Relaxed structures from a DFT study of an O vacancy near the interface of amorphous Al2O3 on amorphous InGaZn4O7

They can include metastable forms and reference structures, such as a clean host or a free molecule. Learned potentials proposed many of the starting structures, and made any amorphous part.

A periodic cell (Al52Ga11In11O154Zn44), relaxed in HSE06:
272
Lattice="11 0 0 0 11 0 0 0 25.5228" pbc="T T T"
Al 3.627 1.34 0.009
Zn 3.588 4.39 0.059
Zn 0.565 1.343 0.154
O 5.58 3.917 0.162
O 8.567 7.696 0.208
Al 10.681 4.597 0.334
Zn 2.304 6.968 0.328
Zn 10.551 7.908 0.429
Zn 5.083 8.35 0.424
Ga 6.629 0.442 0.506
In 7.499 5.719 0.618
O 7.058 9.691 0.583
O 3.155 8.857 0.738
Zn 8.647 2.191 1.419
O 3.004 5.606 1.428
O 3.978 1.864 1.664
O 10.477 1.53 1.817
O 6.859 1.306 2.105
O 7.85 3.846 2.057
O 10.822 4.53 2.127
O 0.871 7.62 2.122
In 7.8 8.466 2.114
In 5.774 3.183 2.244
Zn 4.64 6.604 2.17
Zn 1.382 5.721 2.553
O 7.969 6.449 2.559
Zn 2.459 8.899 2.583
Zn 10.747 10.869 2.764
O 9.587 9.299 2.948
Ga 3.079 0.991 3.034
O 1.715 10.679 3.049
Zn 0.333 2.816 3.147
O 4.954 4.952 3.195
In 8.912 4.824 3.603
O 3.85 7.89 3.605
O 7.005 9.598 3.633
Zn 10.678 7.797 3.667
O 2.201 2.49 3.755
O 4.407 0.044 3.851
Zn 6.311 0.649 3.872
O 5.54 2.592 4.334
O 1.982 5.486 4.428
Zn 5.333 8.922 4.429
In 3.508 3.923 4.523
Ga 8.667 10.023 4.599
O 10.291 0.161 4.75
O 10.216 3.392 4.689
Zn 5.831 5.767 4.734
O 9.962 6.312 4.852
O 1.002 8.42 4.986
Zn 2.693 7.313 5.085
Zn 1.083 10.383 5.11
O 7.616 5.023 5.304
O 7.695 0.44 5.354
O 6.391 7.389 5.562
Zn 4.251 0.464 5.74
In 0.4 4.856 5.697
O 8.991 8.628 5.754
Zn 9.43 1.585 5.91
Ga 8.159 6.874 5.889
O 4.667 4.71 6.011
O 2.399 0.23 6.231
In 6.44 3.263 6.176
O 5.125 9.756 6.174
O 1.778 3.605 6.684
In 10.763 8.006 6.691
O 3.279 7.742 6.872
Zn 6.641 10.84 6.915
O 5.367 1.48 7.009
Zn 1.512 1.688 7.033
O 8.175 2.473 7.138
Zn 5.356 8.16 7.233
O 0.553 6.178 7.384
Zn 2.761 9.592 7.48
O 10.69 1.482 7.591
O 8.782 6.944 7.712
O 0.773 9.449 7.658
Zn 4.672 5.167 7.908
O 6.224 4.062 8.179
Zn 2.324 6.807 8.243
O 6.772 9.664 8.444
Zn 9.689 2.876 8.539
Ga 1.962 3.853 8.528
O 5.616 6.774 8.535
Zn 4.234 1.213 8.578
Zn 0.038 10.883 8.688
Zn 6.986 2.396 8.797
Zn 7.291 5.637 8.842
O 2.552 2.139 8.907
O 3.848 10.324 8.933
Zn 10.245 5.734 8.95
O 3.124 5.136 9.095
In 8.333 8.533 9.148
O 8.775 4.488 9.338
O 0.39 4.039 9.427
O 9.499 10.149 9.716
O 5.686 1.427 9.931
O 2.386 7.732 9.882
O 8.558 2.061 10.08
Zn 5.697 10.259 10.092
O 10.462 7.131 10.27
O 1.174 10.994 10.294
O 7.544 7.108 10.412
Zn 5.528 7.293 10.399
In 2.846 9.627 10.696
Ga 8.556 0.393 10.836
In 2.157 1.712 10.998
Ga 8.422 3.692 11.111
Ga 1.097 7.271 11.073
Zn 3.475 5.123 11.216
O 4.763 8.856 11.246
Ga 5.406 2.483 11.4
O 6.605 3.905 11.361
Zn 0.406 4.411 11.393
Zn 10.781 9.99 11.42
O 7.167 10.405 11.379
O 3.708 3.2 11.507
Zn 8.989 6.965 11.73
O 3.495 0.327 11.822
O 9.597 4.944 11.848
O 4.948 6.154 11.944
O 1.195 8.822 12.049
O 1.711 5.776 12.058
O 9.779 0.441 12.188
O 0.727 2.67 12.168
O 9.403 8.659 12.658
Zn 6.465 5.306 12.788
O 8.458 2.652 12.899
Zn 4.729 7.86 12.982
Zn 7.741 9.592 13.033
O 5.631 1.642 13.139
Ga 10.186 1.989 13.136
Al 4.121 0.54 13.425
O 7.996 6.243 13.62
Zn 0.021 8.581 13.7
Zn 9.66 5.287 13.804
O 3.007 7.541 13.891
Al 2.008 6.077 14.039
Ga 7.114 2.428 14.124
Zn 4.306 3.261 14.084
O 6.336 8.33 14.113
Zn 1.564 2.696 14.159
O 2.723 4.435 14.243
O 0.224 6.673 14.243
O 3.186 1.668 14.288
O 6.18 4.072 14.348
O 4.224 9.994 14.349
O 0.19 1.254 14.433
O 10.533 3.741 14.407
O 7.205 10.639 14.624
O 1.235 9.634 14.85
Al 7.561 7.318 14.982
Al 2.852 8.928 14.955
Al 5.785 9.761 15.266
Al 0.362 0.006 15.569
O 7.79 1.887 15.778
O 9.03 7.829 15.854
Al 8.118 0.18 15.995
O 4.34 5.689 16.018
O 1.822 6.012 15.999
O 9.709 10.426 15.973
Al 10.758 3.778 16.123
Al 5.889 4.775 16.065
Al 0.188 6.711 16.066
O 4.585 3.242 16.169
Al 2.958 4.437 16.152
O 6.807 6.373 16.237
O 1.49 3.259 16.271
O 5.322 0.159 16.574
O 10.101 5.423 16.599
O 3.175 8.417 16.599
O 6.353 8.897 16.71
O 7.388 4.154 16.987
Al 9.723 8.965 16.976
O 0.907 0.54 17.069
Al 4.834 1.781 17.12
O 0.323 8.191 17.075
O 9.842 2.878 17.254
Al 3.496 6.491 17.407
Al 1.616 1.999 17.539
Al 7.955 2.535 17.533
Al 8.543 5.362 17.547
O 7.728 0.005 17.738
Al 6.412 7.451 17.797
Al 1.914 8.652 17.835
O 3.061 4.726 17.936
O 3.282 1.528 17.953
Al 6.074 10.24 17.991
O 6.161 2.329 18.216
O 5.009 6.56 18.44
O 7.768 6.587 18.572
O 2.402 7.191 18.625
O 9.474 9.426 18.677
O 2.204 10.031 18.849
O 1.086 2.936 18.934
O 8.782 1.893 19.094
Al 10.19 3.067 19.108
O 9.162 4.57 19.103
O 5.986 8.812 19.085
Al 8.926 0.133 19.247
Al 3.32 0.333 19.26
O 5.076 0.112 19.353
Al 2.505 4.179 19.485
Al 5.731 3.086 19.73
O 3.934 3.1 20.104
O 6.442 4.682 20.059
O 1.133 5.28 20.076
Al 5.184 5.924 20.076
Al 9.994 8.499 20.069
Al 8.171 5.617 20.152
O 0.72 8.405 20.159
O 10.662 0.244 20.27
Al 2.019 6.949 20.331
Al 1.168 10.141 20.426
O 9.315 6.994 20.469
O 3.565 5.57 20.635
Al 5.038 8.632 20.567
O 7.747 10.799 20.567
O 2.431 0.418 20.796
Al 6.096 0.329 20.895
O 10.524 3.015 20.95
O 3.309 8.323 20.967
O 5.888 2.057 21.156
O 5.85 7.146 21.191
Al 0.575 4.34 21.424
Al 10.739 1.413 21.678
O 9.512 9.175 21.653
O 5.302 9.951 21.684
Al 4.234 2.623 21.845
O 2.195 3.748 22.045
O 8.373 5.532 22.024
O 1.83 6.628 22.131
Al 9.017 7.283 22.193
Al 8.397 10.468 22.235
O 0.933 10.08 22.367
O 9.234 1.105 22.539
Al 3.28 5.33 22.5
Al 2.34 0.32 22.587
Al 2.969 8.06 22.733
O 3.946 1.143 22.777
O 4.711 4.073 22.808
O 1.059 1.622 22.947
O 6.829 0.304 22.985
O 10.795 4.797 22.963
O 7.624 7.916 23.02
Al 5.961 7.22 23.079
O 4.203 6.821 23.155
Al 8.971 4.563 23.328
O 10.427 7.477 23.272
O 7.565 3.359 23.396
Al 10.604 9.295 23.365
Al 5.061 10.52 23.409
O 3.251 9.832 23.466
Al 7.892 1.634 23.553
Al 0.821 6.353 23.65
Al 1.655 3.279 23.778
O 8.951 9.915 23.899
Al 6.047 4.198 23.966
O 2.283 5.094 24.082
O 5.742 8.824 24.145
O 6.523 5.866 24.195
O 1.92 7.865 24.194
Al 7.705 8.846 24.574
O 3.039 2.752 24.758
Al 2.105 9.572 24.976
O 5.053 0.4 25.068
O 0.411 3.182 25.114
O 9.077 4.741 25.105
O 0.286 9.538 25.073
O 7.999 1.428 25.27
O 0.358 6.157 25.427
O 2.174 0.329 25.45

A periodic cell (Al104Ga22In22O309Zn88, charge +2), relaxed in HSE06:
545
Lattice="11 11 0 -11 11 0 0 0 25.5228" pbc="T T T"
Zn 3.575 4.387 0.018
Al -7.385 12.327 0.023
Al 3.62 12.329 0.035
Zn 0.553 1.323 0.141
O -2.462 7.745 0.142
Zn 3.624 15.304 0.113
Zn 2.467 17.814 0.091
Zn 4.895 9.217 0.2
Zn 0.566 12.33 0.204
O -5.439 14.901 0.184
O 5.568 14.858 0.174
Al -0.312 4.571 0.321
Al -0.281 15.591 0.309
O -2.428 18.71 0.252
Zn 2.195 6.994 0.385
Zn -0.519 7.896 0.377
Zn -5.885 8.61 0.353
Zn -0.385 18.909 0.435
Ga -4.373 11.468 0.493
Ga 6.7 11.465 0.517
O 6.885 9.623 0.625
O -4.017 9.701 0.559
In -3.419 16.627 0.586
In -3.421 5.81 0.661
O -7.789 8.775 0.705
O 3.155 8.878 0.782
O 2.944 5.581 1.396
O -4.996 7.17 1.424
Zn -2.344 13.168 1.438
Zn 8.631 13.312 1.426
O 3.004 16.602 1.412
O -7.023 12.844 1.677
O 3.974 12.875 1.676
O -0.555 1.54 1.797
O -0.525 12.555 1.844
O -3.153 14.851 2.031
O -3.197 3.991 2.086
O -0.139 4.444 2.106
O 0.913 7.6 2.076
In -3.251 8.438 2.092
In 7.867 8.475 2.132
O -4.137 12.303 2.113
O 6.906 12.333 2.098
O -0.208 15.566 2.1
O 0.811 18.65 2.139
In -5.256 14.145 2.25
In 5.764 14.198 2.3
Zn 4.461 17.512 2.402
O -2.316 6.596 2.52
Zn -8.597 8.877 2.515
Zn 1.342 16.774 2.497
O -3.403 17.454 2.501
Zn 1.274 5.692 2.597
Zn 2.323 8.958 2.648
Zn 4.053 6.396 2.68
Zn 10.735 10.895 2.749
Zn -0.23 10.901 2.846
O -1.461 9.39 2.895
O -9.302 10.654 3.025
O 1.711 10.751 2.967
Ga -7.933 11.955 3.031
O -1.406 20.316 2.962
Ga 3.067 12.014 3.062
Zn 0.311 13.856 3.147
Zn 0.333 2.762 3.152
O 4.812 15.846 3.333
O -6.056 15.862 3.266
Zn -0.509 7.72 3.505
O -7.232 7.918 3.61
O 3.829 7.991 3.623
O -4.067 9.548 3.618
O 7.021 9.607 3.617
In -2.165 15.826 3.597
In -2.016 4.864 3.666
Zn -0.321 18.826 3.713
O 2.194 2.435 3.787
O 2.17 13.512 3.768
O -6.611 11.011 3.855
O 4.43 11.101 3.864
Zn -4.71 11.608 3.865
Zn 6.357 11.683 3.901
O 5.799 13.571 4.342
O 2.111 5.467 4.394
O -5.475 13.549 4.36
O 1.886 16.551 4.419
Zn -5.735 8.931 4.464
Zn 5.394 8.93 4.469
Ga -2.386 9.989 4.541
Ga 8.688 10.042 4.619
O -0.77 3.346 4.702
In 3.517 3.786 4.66
O 10.302 11.18 4.734
O -0.821 14.437 4.664
In 3.304 14.956 4.693
Zn -5.264 5.669 4.839
O 0.946 8.406 4.832
O -0.76 11.132 4.804
Zn -5.158 16.721 4.788
O -1.152 17.335 4.766
O -0.775 6.219 4.867
O 0.95 19.443 5.049
Zn 2.603 7.362 5.115
Zn -9.918 10.402 5.093
Zn 2.624 18.359 5.112
O -3.376 5.157 5.296
O -3.391 15.993 5.328
Zn 0.9 10.289 5.41
O -3.347 11.383 5.354
O 7.721 11.419 5.4
O 6.388 7.382 5.544
O -4.82 7.367 5.596
O -2.074 8.485 5.568
In 0.501 4.781 5.692
Zn -6.756 11.474 5.745
In 0.303 15.898 5.689
Zn 4.235 11.424 5.757
O -2.008 19.644 5.767
Zn -1.548 1.607 5.91
Ga -2.843 17.895 5.895
Ga -3.064 6.935 5.975
Zn -1.609 12.505 5.96
O 4.628 15.593 6.095
O -6.304 15.677 6.059
O 5.141 9.744 6.189
O -5.924 9.764 6.21
O -8.605 11.217 6.227
In -4.548 14.228 6.21
In 6.455 14.204 6.213
O 2.387 11.218 6.25
In -0.304 7.82 6.529
O 1.771 14.636 6.62
O 1.897 3.568 6.668
In -0.268 19.06 6.777
O 3.249 7.763 6.87
Zn -4.386 10.82 6.935
Zn 6.652 10.832 6.943
O 3.236 18.749 6.888
O -5.645 12.476 7.021
O 5.364 12.452 7.011
Zn 1.519 12.701 7.027
Zn 1.538 1.657 7.084
O -2.825 13.429 7.159
O 8.198 13.471 7.16
Zn -5.732 8.183 7.306
Zn 5.348 8.174 7.273
O 0.58 6.114 7.407
O 0.638 9.449 7.397
O 0.512 17.186 7.363
Zn -8.255 9.608 7.499
Zn 2.71 9.581 7.51
O -0.292 1.499 7.596
O -0.299 12.47 7.585
O -2.253 6.989 7.696
O -2.217 17.963 7.712
O 0.773 20.473 7.726
Zn 4.695 5.14 7.953
Zn 4.688 16.13 7.978
Zn 2.324 6.779 8.235
O -4.752 15.047 8.209
O 6.26 15.056 8.194
Zn 2.304 17.805 8.257
O -4.235 9.632 8.449
Ga 1.997 3.84 8.54
O 5.618 6.768 8.537
O 6.758 9.639 8.46
Ga 1.961 14.862 8.491
Zn -1.293 2.883 8.553
O -5.392 6.76 8.553
Zn 0.028 10.821 8.632
Zn -6.749 12.196 8.605
Zn 4.237 12.198 8.578
Zn -1.288 13.86 8.554
Zn 0.03 21.918 8.729
Zn -3.995 13.387 8.835
Zn 7.012 13.392 8.832
Zn -3.698 5.634 8.891
O -7.149 10.311 8.947
O 3.829 10.314 8.923
O -8.434 13.123 8.917
O 2.553 13.149 8.857
Zn -3.7 16.632 8.863
Zn -0.722 5.717 8.968
Zn -0.762 16.728 8.962
O 3.136 5.138 9.111
O 3.102 16.14 9.09
In -2.66 8.533 9.192
In 8.331 8.543 9.192
O -2.199 4.493 9.347
O -2.216 15.476 9.337
O 0.417 4.016 9.425
O 0.391 15.029 9.395
O -1.485 10.148 9.707
O 9.496 10.163 9.731
O 2.321 7.784 9.821
O -5.297 12.41 9.949
O 5.689 12.416 9.931
O 2.384 18.73 9.89
Zn -5.297 10.245 10.11
Zn 5.699 10.258 10.106
O -2.421 13.056 10.09
O 8.575 13.064 10.095
O 1.18 10.973 10.225
O -0.555 7.142 10.26
O -9.824 11.003 10.322
O -0.542 18.14 10.26
O -3.459 7.088 10.427
Zn -5.478 7.283 10.417
Zn 5.535 7.283 10.406
O -3.453 18.09 10.42
In -8.153 9.623 10.713
In 2.853 9.623 10.705
Ga -2.424 11.387 10.84
Ga 8.559 11.401 10.862
In -8.834 12.71 11.023
In 2.146 12.703 10.954
Ga -2.565 3.692 11.129
Ga 1.087 7.281 11.056
Ga -2.568 14.687 11.122
Ga 1.09 18.275 11.077
Zn 3.48 5.114 11.247
O 4.761 8.848 11.238
Zn 3.464 16.115 11.241
O -6.234 8.85 11.256
O 6.611 14.907 11.348
Zn 0.423 4.408 11.398
Zn -0.199 9.996 11.409
O -3.799 10.366 11.359
O 7.177 10.387 11.378
Ga -5.584 13.476 11.41
Ga 5.403 13.488 11.392
O -4.387 14.901 11.359
Zn 0.415 15.403 11.379
Zn -0.216 20.999 11.446
O -7.282 14.194 11.507
O 3.698 14.189 11.457
Zn -2.009 6.955 11.746
Zn -2.005 17.957 11.742
O -7.488 11.324 11.826
O 3.479 11.332 11.812
O -1.39 15.944 11.841
O -1.385 4.945 11.852
O 4.955 6.152 11.948
O 1.717 5.791 12.039
O -6.056 6.143 11.954
O 1.207 8.826 12.042
O 0.733 13.659 12.142
O 1.703 16.773 12.053
O 1.199 19.822 12.056
O 0.735 2.674 12.179
O -1.2 11.437 12.186
O 9.776 11.444 12.216
O -1.581 8.655 12.65
O -1.581 19.655 12.654
Zn -4.53 5.303 12.788
Zn -4.526 16.302 12.788
O -2.539 2.655 12.897
O -2.533 13.645 12.893
Zn -6.264 7.853 12.992
Zn 4.735 7.858 12.985
Zn -3.243 9.582 13.035
Zn 7.76 9.585 13.036
O -5.354 12.633 13.139
O 5.631 12.644 13.126
Ga -0.802 12.99 13.133
Ga -0.807 2 13.156
Al -6.865 11.537 13.43
Al 4.118 11.543 13.413
O -2.996 6.24 13.618
O -2.994 17.24 13.615
Zn 0.03 8.582 13.697
Zn 0.03 19.582 13.712
Zn -1.329 5.289 13.81
Zn -1.325 16.289 13.801
O 3.014 7.544 13.887
O 3.01 18.54 13.886
Al 2.015 6.084 14.043
Al 2.014 17.076 14.036
O -4.651 8.328 14.109
O 6.347 8.328 14.101
Ga -3.877 13.426 14.121
Ga 7.117 13.424 14.12
Zn 1.577 13.697 14.143
Zn -6.686 14.264 14.09
Zn 4.32 14.256 14.101
Zn 1.577 2.694 14.168
O 2.73 4.442 14.238
O 0.232 6.671 14.239
O 2.735 15.435 14.23
O 0.23 17.671 14.241
O -6.767 9.989 14.346
O 4.229 9.992 14.327
O -7.799 12.67 14.288
O 3.195 12.669 14.289
O -4.814 15.069 14.344
O 6.19 15.07 14.344
O 0.209 1.254 14.437
O -0.472 3.733 14.406
O 0.208 12.256 14.425
O -0.456 14.735 14.387
O -3.782 10.639 14.613
O 7.219 10.638 14.613
O 1.242 9.633 14.844
O 1.245 20.634 14.859
Al -3.427 7.317 14.98
Al -8.138 8.925 14.952
Al 2.86 8.931 14.95
Al -3.434 18.315 14.975
Al 5.792 9.764 15.241
Al -5.202 9.762 15.255
Al -10.627 11.008 15.576
Al 0.372 11.007 15.561
O -3.196 12.888 15.77
O 7.801 12.887 15.771
O -1.957 7.83 15.851
O -1.973 18.835 15.851
O 4.351 5.696 16.021
O 1.832 6.021 15.999
O -1.281 10.427 15.964
O 9.719 10.425 15.972
Al -2.869 11.181 15.984
Al 8.13 11.179 15.986
O 4.351 16.692 16.008
O 1.832 17.01 15.993
Al -0.237 3.781 16.12
Al 0.193 6.715 16.064
Al -0.239 14.773 16.106
Al 2.967 15.44 16.145
Al -5.106 15.771 16.063
Al 5.899 15.778 16.061
Al 0.198 17.704 16.063
Al 2.965 4.447 16.153
O -4.18 6.374 16.237
O -6.41 14.249 16.171
O 4.596 14.246 16.167
O -4.176 17.365 16.235
O 1.497 3.268 16.268
O 1.496 14.265 16.261
O 5.332 11.165 16.539
O -0.893 5.425 16.594
O -7.814 8.408 16.595
O 3.182 8.425 16.597
O -5.666 11.164 16.557
O -0.9 16.418 16.577
O -4.637 8.899 16.701
O 6.335 8.886 16.69
O -3.604 4.157 16.983
Al -1.267 8.97 16.972
O -3.607 15.149 16.981
Al -1.272 19.962 16.973
O 0.331 8.194 17.075
O -10.098 11.55 17.08
O 0.914 11.538 17.064
Al -6.16 12.781 17.114
Al 4.841 12.778 17.11
O 0.326 19.184 17.07
O -1.144 13.872 17.244
O -1.151 2.881 17.252
Al 3.502 6.501 17.408
Al 3.508 17.498 17.396
Al 1.618 2.009 17.538
Al -2.451 5.367 17.542
Al 1.615 13.004 17.524
Al -3.035 13.534 17.526
Al 7.964 13.539 17.522
Al -2.461 16.371 17.524
O -3.261 11.009 17.729
O 7.731 10.991 17.726
Al -4.578 7.456 17.793
Al 6.417 7.451 17.79
Al 1.919 8.658 17.83
Al 1.917 19.643 17.822
O 3.065 4.737 17.937
Al 6.073 10.229 17.947
O -7.717 12.532 17.944
O 3.282 12.54 17.937
O 3.079 15.729 17.927
Al -4.917 10.242 17.971
O -4.831 13.331 18.211
O 6.168 13.332 18.208
O -5.984 6.572 18.435
O 5.013 6.574 18.447
O -3.223 6.593 18.571
O 2.412 7.204 18.631
O -3.225 17.592 18.566
O 2.405 18.186 18.619
O -1.509 9.435 18.675
O -1.521 20.421 18.676
O -8.799 10.021 18.837
O 2.202 10.037 18.849
O 1.09 2.947 18.934
O 1.096 13.935 18.928
Al -0.809 3.068 19.102
O -1.831 4.573 19.102
O -5.001 8.821 19.079
O 6.001 8.824 19.077
O -2.203 12.896 19.089
O 8.786 12.889 19.082
Al -0.801 14.075 19.094
O -1.831 15.574 19.083
Al -2.063 11.137 19.232
Al 8.94 11.13 19.231
Al -7.683 11.326 19.238
Al 3.312 11.343 19.238
O -5.923 11.121 19.315
O 5.071 11.124 19.275
Al 2.503 4.185 19.48
Al 2.514 15.175 19.465
Al -5.267 14.099 19.715
Al 5.735 14.105 19.711
O -4.554 4.692 20.054
O 1.138 5.289 20.083
Al -2.82 5.625 20.146
Al -5.811 5.934 20.069
Al 5.187 5.934 20.081
Al -0.993 8.508 20.069
O -7.062 14.116 20.101
O 3.939 14.105 20.105
O -4.555 15.693 20.055
O 1.15 16.274 20.066
Al -2.824 16.613 20.132
Al -1.012 19.501 20.077
O 0.732 8.409 20.174
O 0.715 19.397 20.169
Al 2.024 6.957 20.335
O -0.316 11.249 20.279
O 10.66 11.234 20.264
Al 2.026 17.944 20.322
Al -9.832 10.134 20.411
Al 1.186 10.142 20.433
O -1.675 7.004 20.467
O -1.687 17.991 20.471
O 3.57 5.582 20.646
Al -5.953 8.641 20.555
Al 5.048 8.638 20.555
O -3.245 10.812 20.554
O 7.761 10.817 20.563
O 3.578 16.575 20.64
Al -4.903 11.342 20.84
Al 6.102 11.347 20.759
O -8.567 11.411 20.778
O 2.466 11.413 20.802
O -0.475 3.005 20.949
O -0.469 14.029 20.946
O -7.687 8.327 20.956
O 3.325 8.335 20.982
O 5.895 13.05 21.126
O -5.108 13.064 21.139
O -5.156 7.154 21.19
O 5.856 7.159 21.202
Al 0.568 4.337 21.418
Al 0.602 15.336 21.414
O -5.706 9.986 21.646
O 5.323 10.008 21.613
Al -0.255 1.402 21.67
O -1.471 9.196 21.652
Al -0.256 12.427 21.669
O -1.52 20.172 21.667
Al -6.755 13.627 21.833
Al 4.263 13.63 21.842
O 2.191 3.748 22.043
O -2.625 5.537 22.02
O -2.626 16.507 22.012
O 1.837 6.641 22.143
O 2.214 14.757 22.066
O 1.837 17.617 22.125
Al -1.975 7.282 22.187
Al -2.6 10.49 22.217
Al 8.38 10.487 22.24
Al -1.985 18.26 22.189
O -10.076 10.078 22.357
O 0.963 10.072 22.384
Al 3.273 5.33 22.5
O -1.765 12.134 22.532
Al 3.301 16.332 22.502
Al -8.657 11.313 22.564
Al 2.35 11.322 22.59
O 9.247 12.095 22.552
Al -8.027 8.073 22.709
Al 2.977 8.059 22.743
O -7.052 12.147 22.762
O 3.979 12.143 22.793
O -6.289 15.073 22.82
O 4.732 15.073 22.816
O 1.068 1.608 22.939
O 1.074 12.626 22.929
O -0.209 4.808 22.955
O -3.371 7.925 22.99
O -4.169 11.32 22.986
O 6.834 11.333 23.036
O -0.183 15.795 22.952
Al -5.028 7.212 23.07
Al 5.947 7.209 23.087
O 7.637 7.821 23.072
O -6.799 6.836 23.173
O 4.204 6.813 23.168
Al -2.035 4.576 23.332
O -0.568 7.487 23.272
Al -0.406 9.307 23.347
Al 5.085 10.61 23.298
Al -2.002 15.525 23.283
O -0.581 18.478 23.267
Al -5.936 10.562 23.363
O -3.446 14.371 23.41
O 7.57 14.366 23.408
Al -0.41 20.297 23.356
O -7.75 9.845 23.461
O 3.284 9.833 23.482
Al 0.817 6.347 23.645
Al -3.11 12.642 23.552
Al 7.915 12.653 23.56
Al 0.799 17.356 23.616
Al 1.652 3.259 23.763
Al 1.674 14.263 23.776
O -2.055 9.946 23.885
O 8.915 9.898 23.916
Al -4.966 15.196 23.987
Al 6.057 15.213 23.998
O 2.277 5.081 24.084
O -5.247 8.863 24.065
O 5.774 8.874 24.05
O 2.319 16.108 24.108
O -4.472 5.877 24.211
O 1.937 7.868 24.22
O 1.904 18.886 24.159
O -4.536 16.88 24.299
Al -3.315 8.88 24.527
Al 7.689 8.807 24.567
O 3.056 13.723 24.745
O -7.977 13.728 24.763
Al -8.885 9.556 24.972
Al 2.064 9.569 24.966
O 0.396 3.156 25.081
O -1.924 4.725 25.116
O 0.265 9.534 25.069
O 5.04 11.304 25.137
O -5.958 11.399 25.063
O 0.447 14.166 25.12
O -1.876 15.717 25.059
O 0.287 20.547 25.063
O -3.001 12.447 25.274
O 8.052 12.429 25.281
O 0.332 6.146 25.415
O 2.173 11.32 25.432
O 0.383 17.158 25.407
O -8.822 11.295 25.512
